Relaxed surfaces of Bi3SiO7 (P63)

Miller indices refer to the conventional cell with roughly a = 8.2 Å, c = 5.4 Å. A slab's termination, or an adsorbate's site, needn't be the most stable one. Unless it was free, the lattice is the bulk crystal's, which may come from another functional.

A (10-10) slab (6 Bi, 14 O and 2 Si atoms, net moment 1.9 μB), relaxed in RPBE:
22
Lattice="5.5012 0 0 0 8.3718 0 0 0 21.2657" pbc="T T F"
O 0.912 1.288 7.55
O 0.716 6.903 7.827
Bi 0.048 4.827 8.319
Si 0.204 0.018 8.358
O 4.052 0.081 8.453
O 2.096 4.349 8.554
Bi 2.723 2.256 8.976
O 4.711 2.853 9.623
Bi 2.821 6.823 9.846
O 0.911 0.169 9.898
O 4.825 5.816 10.184
O 2.075 2.556 11.082
Bi 0.071 1.549 11.42
O 3.662 8.203 11.368
O 1.96 5.519 11.642
Bi 5.474 6.116 12.289
O 4.847 4.022 12.711
O 1.301 8.291 12.813
Bi 2.798 3.545 12.946
Si 2.955 8.354 12.908
O 3.466 1.469 13.439
O 3.663 7.083 13.716

A (10-10) slab with O added as an adsorbate (6 Bi, 15 O and 2 Si atoms, net moment 2 μB), relaxed in RPBE with the first 11 atoms held:
23
Lattice="5.5012 0 0 0 8.3718 0 0 0 21.2657" pbc="T T F"
O 0.912 1.288 6.3
O 0.716 6.903 6.577
Si 0.204 0.018 7.108
Bi 0.048 4.827 7.069
O 4.052 0.081 7.203
O 2.096 4.349 7.304
Bi 2.723 2.256 7.726
O 4.711 2.853 8.373
O 0.911 0.169 8.648
Bi 2.821 6.823 8.596
O 4.825 5.816 8.934
O 2.082 2.483 9.886
Bi 0.03 1.599 10.161
O 2.02 5.509 10.382
O 3.633 7.967 10.448
Bi 0.015 6.012 10.984
O 4.869 3.902 11.358
O 1.156 0.039 11.599
Si 2.761 0.155 11.742
Bi 2.803 3.609 11.682
O 3.404 1.537 12.293
O 3.626 6.269 13.073
O 3.076 7.473 13.207

A (10-10) slab with CO added as an adsorbate (6 Bi, 1 C, 15 O and 2 Si atoms, net moment 1.9 μB), relaxed in RPBE with the first 11 atoms held:
24
Lattice="5.5012 0 0 0 8.3718 0 0 0 21.2657" pbc="T T F"
O 0.912 1.288 6.3
O 0.716 6.903 6.577
Si 0.204 0.018 7.108
Bi 0.048 4.827 7.069
O 4.052 0.081 7.203
O 2.096 4.349 7.304
Bi 2.723 2.256 7.726
O 4.711 2.853 8.373
O 0.911 0.169 8.648
Bi 2.821 6.823 8.596
O 4.825 5.816 8.934
O 2.072 2.556 9.828
O 3.661 8.203 10.12
Bi 0.069 1.551 10.169
O 1.961 5.52 10.394
Bi 5.474 6.114 11.046
O 4.839 4.023 11.449
O 1.303 8.301 11.568
Bi 2.791 3.555 11.689
Si 2.958 8.36 11.66
O 3.469 1.476 12.187
O 3.664 7.097 12.478
C 0.927 6.044 14.633
O 0.958 6.589 15.632

A (11-21) slab (24 Bi, 56 O and 8 Si atoms, net moment 1 μB), relaxed in r2SCAN with the first 33 atoms held:
88
Lattice="9.7295 0 0 -0.4505 9.719 0 0 0 27.043" pbc="T T F"
O -0.148 9.179 11.347
O 2.744 8.878 11.418
Si 1.11 4.56 11.516
Bi 8.792 1.52 11.628
Bi 4.408 5.608 11.721
Bi 5.376 9.125 11.915
O 5.077 1.921 12.146
O 2.454 3.799 12.096
O 5.894 7.03 12.325
O 7.514 3.096 12.588
Bi 1.112 7.861 12.573
Bi 2.53 1.659 12.767
O 0.288 5.076 12.849
O 7.563 0.202 12.886
Bi 7.876 5.747 12.859
Si 5.975 2.862 13.134
O 0.413 2.048 13.206
O 5.348 4.373 13.341
O 8.726 7.525 13.702
O 3.155 6.702 13.764
O 4.607 9.013 14.019
O 1.576 9.37 14.022
O 3.245 2.543 14.583
O 6.138 2.241 14.654
Si 4.053 7.642 14.752
Bi 2.005 4.603 14.864
Bi 7.351 8.691 14.957
Bi 8.769 2.489 15.151
O 5.397 6.881 15.332
O 8.02 5.003 15.382
O 9.287 0.393 15.56
Bi 4.505 1.224 15.809
O 0.727 6.178 15.824
O 6.9 1.122 7.146
O 5.685 1.675 7.22
O 8.185 3.315 8.001
O 3.454 3.373 8.022
O 6.962 6.527 8.021
Si 7.852 1.801 8.442
O 0.021 5.646 8.391
Bi 5.444 8.013 8.395
O 9.199 0.944 8.607
Bi 1.235 2.637 8.675
Bi 2.168 6.285 8.701
O 1.689 8.444 9.001
Bi 7.896 5.124 9.143
O 2.889 4.064 9.208
O 4.484 0.157 9.363
Bi 8.841 8.31 9.549
O 4.183 6.848 9.585
O 6.931 1.734 9.746
Bi 4.932 2.487 9.741
O 6.715 8.684 9.925
Si 2.536 9.496 9.907
O 2.22 1.256 9.968
O 6.164 4.457 10.141
O 0.265 3.591 10.488
O 1.716 5.913 10.765
O 8.443 6.381 10.783
Bi 5.451 4.733 15.887
Bi 1.02 8.696 15.953
O 3.191 8.152 16.054
O 0.826 3.233 16.181
Si 8.945 5.874 16.41
O 3.346 5.16 16.492
O 8.325 7.381 16.821
O 6.582 0.219 17.016
O 2.223 0.745 17.283
O 4.77 2.625 17.431
O 7.902 2.57 17.424
O 6.171 5.328 17.832
O 9.09 5.178 17.913
Si 7.398 1.098 18.082
Bi 5.096 7.65 18.165
Bi 0.973 2.325 18.275
Bi 2.289 5.637 18.33
O 8.79 0.33 18.535
O 1.429 8.172 18.527
Si 2.139 9.585 18.713
Bi 7.49 4.158 18.857
O 3.773 9.618 18.862
O 2.527 3.576 18.954
Bi 8.585 8.011 18.991
O 3.901 6.394 19.341
O 6.621 1.666 19.401
Bi 4.441 2.075 19.412
O 6.626 7.788 19.572
O 2.045 0.943 19.783

A (11-20) slab (18 Bi, 42 O and 6 Si atoms, net moment 2 μB), relaxed in r2SCAN:
66
Lattice="5.3509 0 0 0 14.0745 0 0 0 26.1628" pbc="T T F"
O 5.268 6.847 6.887
Bi 0.119 8.958 7.224
O 0.115 11.128 7.403
O 3.821 2.704 7.517
Bi 5.239 0.909 7.62
O 2.154 9.11 7.758
Bi 5.302 5.183 8.117
O 1.955 5.225 8.606
O 1.298 2.128 8.665
Si 2.927 2.334 8.827
O 0.534 13.29 8.833
Si 0.077 11.73 8.905
O 3.619 0.818 9.101
O 4.663 8.834 9.172
O 3.877 11.56 9.479
Bi 2.781 9.624 9.645
O 4.684 5.914 10.007
O 1.126 11.019 9.999
O 3.317 3.249 10.11
O 1.998 7.847 10.447
Bi 2.672 5.285 10.585
Bi 2.7 13.331 10.718
Bi 0.017 1.74 11.345
Bi 0.103 7.817 11.486
O 4.677 13.48 11.514
O 3.474 9.877 11.645
O 2.066 1.188 11.774
O 0.751 3.751 11.969
Bi 5.31 11.734 12.601
O 0.823 6.22 12.805
O 2.028 12.368 12.759
O 1.192 9.253 12.999
Si 0.138 4.76 13.097
Si 2.813 9.314 13.066
O 3.867 4.822 13.164
O 4.704 1.707 13.404
O 3.498 7.854 13.358
Bi 2.635 2.34 13.562
O 3.426 10.323 14.194
O 4.741 12.886 14.389
O 0.798 4.197 14.518
O 2.001 0.595 14.649
Bi 2.779 6.258 14.677
Bi 2.693 12.335 14.817
Bi 0.024 0.743 15.444
Bi 5.347 8.79 15.578
O 4.673 6.227 15.716
O 0.642 10.825 16.052
O 3.801 3.055 16.164
O 2.008 8.16 16.155
Bi 0.106 4.45 16.518
O 1.201 2.514 16.683
O 1.987 5.241 16.991
O 0.944 13.256 17.062
O 3.21 0.785 17.33
Si 2.752 2.345 17.258
Si 0.251 11.741 17.336
O 3.973 11.946 17.498
O 4.631 8.849 17.557
Bi 2.627 8.891 18.046
O 4.83 4.965 18.404
Bi 2.564 13.166 18.543
O 1.146 11.37 18.646
O 2.791 2.946 18.76
Bi 2.795 5.117 18.939
O 2.593 7.227 19.276
